Relaxed structures: Pm-3m MgAg(100) on P21/c Ag2SiS3(001)

4 cells of MgAg(100) on 1 of Ag2SiS3(001), with [001] along [100]; the film is strained by +0.6% and +0.2% in the plane and −0.4% along its normal. The learned potential PET-MAD placed the film on the substrate, for up to three pairs of terminations. DFT then relaxed up to 6 Å on each side of the interface, with the rest of the substrate held and the rest of the film rigid, and the same atoms of each slab alone.

The interface (32 Ag, 16 Mg, 24 S and 8 Si atoms), relaxed in r2SCAN+rVV10:
80
Lattice="6.5875 0 0 0 6.6115 0 0 0 48" pbc="T T F"
Ag 4.303 3.221 6.722
S 6.163 1.689 6.882
S 2.569 4.848 6.856
Ag 0.416 3.919 7.723
S 3.099 1.187 8.513
Si 5.276 1.073 8.68
Si 3.235 5.642 8.675
S 5.388 5.536 8.95
Ag 1.721 2.577 10.097
S 2.267 4.996 10.431
S 5.896 2.011 10.451
Ag 0.806 0.223 11.62
Ag 4.195 3.529 11.589
S 2.739 1.676 12.716
S 5.68 5.317 12.768
Ag 3.27 5.88 13.248
S 6.185 2.176 14.208
Si 1.756 2.28 14.468
Si 6.295 4.332 14.505
S 1.866 4.436 14.765
Ag 4.781 0.731 15.725
S 2.371 1.294 16.205
S 5.312 4.935 16.257
Ag 3.855 3.083 17.384
Ag 0.658 6.388 17.353
S 5.789 1.629 18.48
S 2.142 4.6 18.532
Ag 6.32 4.037 19.012
S 2.647 1.13 19.973
Si 4.806 1.026 20.232
Si 2.757 5.585 20.27
S 4.916 5.482 20.529
Ag 1.243 2.574 21.489
S 5.421 2.011 21.969
S 1.774 4.982 22.021
Ag 0.318 0.223 23.148
Ag 3.708 3.529 23.117
S 2.294 1.702 24.128
S 5.208 5.192 24.356
Ag 2.815 5.912 24.755
S 5.963 1.981 25.928
Si 1.509 2.359 25.952
Si 5.809 4.155 26.07
S 1.369 4.51 26.338
S 2.675 1.47 27.459
S 4.691 4.604 27.796
Ag 5.042 0.528 28.097
Ag 1.117 6.579 28.695
Mg 2.951 1.714 30
Mg 2.898 4.876 29.952
Mg 6.099 4.871 29.96
Mg 6.149 1.7 30.225
Ag 1.269 3.315 31.637
Ag 4.466 6.539 31.642
Ag 1.299 6.563 31.59
Ag 4.484 3.362 31.727
Mg 2.873 1.637 33.312
Mg 6.179 1.626 33.315
Mg 6.193 4.972 33.301
Mg 2.86 4.955 33.363
Ag 1.234 3.299 34.972
Ag 4.527 3.299 34.972
Ag 1.234 6.604 34.972
Ag 4.527 6.604 34.972
Mg 2.881 1.646 36.607
Mg 6.174 1.646 36.607
Mg 2.881 4.952 36.607
Mg 6.174 4.952 36.607
Ag 1.232 3.299 38.213
Ag 4.526 3.299 38.213
Ag 1.232 6.605 38.213
Ag 4.526 6.605 38.213
Mg 2.88 1.645 39.869
Mg 6.173 1.645 39.869
Mg 2.88 4.95 39.869
Mg 6.173 4.95 39.869
Ag 1.232 3.299 41.398
Ag 4.526 3.299 41.398
Ag 1.232 6.604 41.398
Ag 4.526 6.604 41.398

The strained slab of Pm-3m MgAg(100) alone (16 Ag and 16 Mg atoms), relaxed in r2SCAN+rVV10:
32
Lattice="6.5875 0 0 0 6.6115 0 0 0 25.6" pbc="T T F"
Mg 2.888 1.628 7.13
Mg 6.181 1.625 7.13
Mg 2.888 4.931 7.128
Mg 6.182 4.934 7.129
Ag 1.239 3.28 8.671
Ag 4.537 3.281 8.672
Ag 1.244 6.585 8.671
Ag 4.532 6.584 8.671
Mg 2.888 1.627 10.358
Mg 6.182 1.626 10.358
Mg 2.888 4.932 10.358
Mg 6.182 4.933 10.358
Ag 1.241 3.279 11.986
Ag 4.535 3.279 11.986
Ag 1.241 6.585 11.986
Ag 4.535 6.585 11.986
Mg 2.888 1.627 13.621
Mg 6.182 1.627 13.621
Mg 2.888 4.932 13.621
Mg 6.182 4.932 13.621
Ag 1.24 3.28 15.226
Ag 4.533 3.28 15.226
Ag 1.24 6.586 15.226
Ag 4.533 6.586 15.226
Mg 2.887 1.625 16.882
Mg 6.181 1.625 16.882
Mg 2.887 4.931 16.882
Mg 6.181 4.931 16.882
Ag 1.24 3.28 18.411
Ag 4.533 3.28 18.411
Ag 1.24 6.585 18.411
Ag 4.533 6.585 18.411

The interface (32 Ag, 16 Mg, 24 S and 8 Si atoms), relaxed in r2SCAN+rVV10:
80
Lattice="6.5875 0 0 0 6.6115 0 0 0 48" pbc="T T F"
Ag 1.052 6.537 6.71
S 6.018 1.668 6.787
S 2.569 4.672 6.93
Ag 0.326 3.821 7.718
S 3.085 1.165 8.492
Si 5.247 1.034 8.627
Si 3.2 5.605 8.697
S 5.347 5.491 8.94
Ag 1.731 2.574 10.082
S 5.893 2.005 10.377
S 2.252 4.991 10.471
Ag 0.806 0.223 11.6
Ag 4.195 3.529 11.569
S 2.739 1.676 12.696
S 5.68 5.317 12.748
Ag 3.27 5.88 13.228
S 6.185 2.176 14.189
Si 1.756 2.28 14.448
Si 6.295 4.332 14.486
S 1.866 4.436 14.745
Ag 4.781 0.731 15.705
S 2.371 1.294 16.185
S 5.312 4.935 16.237
Ag 0.658 6.388 17.333
Ag 3.855 3.083 17.364
S 5.789 1.629 18.461
S 2.142 4.6 18.513
Ag 6.32 4.037 18.992
S 2.647 1.13 19.953
Si 4.806 1.026 20.212
Si 2.757 5.585 20.25
S 4.916 5.482 20.509
Ag 1.243 2.574 21.47
S 5.421 2.011 21.95
S 1.774 4.982 22.001
Ag 0.318 0.223 23.129
Ag 3.708 3.529 23.098
S 5.231 5.324 24.147
S 2.115 1.661 24.328
Ag 2.835 5.887 24.775
S 5.484 2.416 25.912
Si 1.068 2.258 26.048
Si 5.861 4.554 25.976
S 1.429 4.402 26.34
S 4.965 5.686 27.503
S 1.536 1.105 27.742
Ag 4.074 1.481 28.018
Ag 3.427 4.108 28.698
Mg 1.724 2.475 29.945
Mg 1.716 5.883 29.964
Mg 5.146 5.944 30.032
Mg 5.13 2.534 30.237
Ag 0.167 4.24 31.647
Ag 3.389 4.275 31.598
Ag 3.366 0.848 31.668
Ag 0.214 0.87 31.725
Mg 1.809 2.58 33.315
Mg 5.065 2.566 33.326
Mg 5.079 5.856 33.321
Mg 1.789 5.843 33.377
Ag 0.143 0.906 34.984
Ag 3.437 0.906 34.984
Ag 0.143 4.212 34.984
Ag 3.437 4.212 34.984
Mg 1.79 2.559 36.619
Mg 5.084 2.559 36.619
Mg 1.79 5.865 36.619
Mg 5.084 5.865 36.619
Ag 0.141 0.907 38.224
Ag 3.435 0.907 38.224
Ag 0.141 4.213 38.224
Ag 3.435 4.213 38.224
Mg 1.789 2.558 39.88
Mg 5.082 2.558 39.88
Mg 1.789 5.864 39.88
Mg 5.082 5.864 39.88
Ag 0.141 0.907 41.409
Ag 3.435 0.907 41.409
Ag 0.141 4.212 41.409
Ag 3.435 4.212 41.409

The interface (32 Ag, 16 Mg, 24 S and 8 Si atoms), relaxed in r2SCAN+rVV10:
80
Lattice="6.5875 0 0 0 6.6115 0 0 0 48" pbc="T T F"
Ag 1.052 6.537 6.788
S 6.018 1.668 6.864
S 2.569 4.672 7.008
Ag 0.326 3.821 7.795
S 3.085 1.165 8.57
Si 5.247 1.034 8.705
Si 3.2 5.605 8.775
S 5.347 5.491 9.017
Ag 1.731 2.574 10.16
S 5.893 2.005 10.454
S 2.252 4.991 10.549
Ag 4.195 3.529 11.647
Ag 0.806 0.223 11.678
S 2.739 1.676 12.774
S 5.68 5.317 12.826
Ag 3.27 5.88 13.306
S 6.185 2.176 14.266
Si 1.756 2.28 14.526
Si 6.295 4.332 14.563
S 1.866 4.436 14.822
Ag 4.781 0.731 15.783
S 2.371 1.294 16.263
S 5.312 4.935 16.315
Ag 3.855 3.083 17.442
Ag 0.658 6.388 17.411
S 5.789 1.629 18.538
S 2.142 4.6 18.59
Ag 6.32 4.037 19.07
S 2.647 1.13 20.031
Si 4.806 1.026 20.29
Si 2.757 5.585 20.328
S 4.916 5.482 20.587
Ag 1.243 2.574 21.547
S 5.421 2.011 22.027
S 1.774 4.982 22.079
Ag 0.318 0.223 23.206
Ag 3.708 3.529 23.175
S 2.225 1.714 24.299
S 5.223 5.27 24.329
Ag 2.862 5.961 24.718
S 5.735 2.186 25.993
Si 1.329 2.318 26.094
Si 5.805 4.373 26.121
S 1.412 4.517 26.201
S 2.087 1.466 27.842
S 4.946 5.046 27.899
Ag 5.106 1.046 28.271
Ag 2.242 4.51 28.625
Ag 0.337 2.7 29.774
Ag 0.412 6.218 29.888
Ag 3.775 2.715 30.064
Ag 3.627 6.279 30.23
Mg 1.979 4.453 31.489
Mg 5.388 4.469 31.55
Mg 5.409 1.199 31.61
Mg 1.959 1.23 31.692
Ag 3.686 2.877 33.222
Ag 3.679 6.124 33.217
Ag 0.38 2.889 33.292
Ag 0.386 6.111 33.264
Mg 2.031 1.198 34.9
Mg 5.325 1.198 34.9
Mg 2.031 4.504 34.9
Mg 5.325 4.504 34.9
Ag 0.384 2.851 36.536
Ag 3.678 2.851 36.536
Ag 0.384 6.157 36.536
Ag 3.678 6.157 36.536
Mg 2.031 1.198 38.123
Mg 5.325 1.198 38.123
Mg 2.031 4.504 38.123
Mg 5.325 4.504 38.123
Ag 0.384 2.852 39.783
Ag 3.678 2.852 39.783
Ag 0.384 6.158 39.783
Ag 3.678 6.158 39.783
Mg 2.03 1.198 41.318
Mg 5.324 1.198 41.318
Mg 2.03 4.504 41.318
Mg 5.324 4.504 41.318

The strained slab of Pm-3m MgAg(100) alone (16 Ag and 16 Mg atoms), relaxed in r2SCAN+rVV10:
32
Lattice="6.5875 0 0 0 6.6115 0 0 0 25.6" pbc="T T F"
Ag 0.376 2.828 7.166
Ag 3.67 2.828 7.166
Ag 0.376 6.134 7.166
Ag 3.67 6.134 7.166
Mg 2.023 1.175 8.691
Mg 5.317 1.175 8.691
Mg 2.023 4.481 8.691
Mg 5.317 4.481 8.691
Ag 0.376 2.828 10.374
Ag 3.67 2.828 10.374
Ag 0.376 6.134 10.374
Ag 3.67 6.134 10.374
Mg 2.023 1.175 11.986
Mg 5.317 1.175 11.986
Mg 2.023 4.481 11.986
Mg 5.317 4.481 11.986
Ag 0.376 2.828 13.622
Ag 3.67 2.828 13.622
Ag 0.376 6.134 13.622
Ag 3.67 6.134 13.622
Mg 2.024 1.175 15.209
Mg 5.317 1.175 15.209
Mg 2.024 4.481 15.209
Mg 5.317 4.481 15.209
Ag 0.377 2.829 16.869
Ag 3.67 2.829 16.869
Ag 0.377 6.135 16.869
Ag 3.67 6.135 16.869
Mg 2.023 1.175 18.404
Mg 5.316 1.175 18.404
Mg 2.023 4.48 18.404
Mg 5.316 4.48 18.404
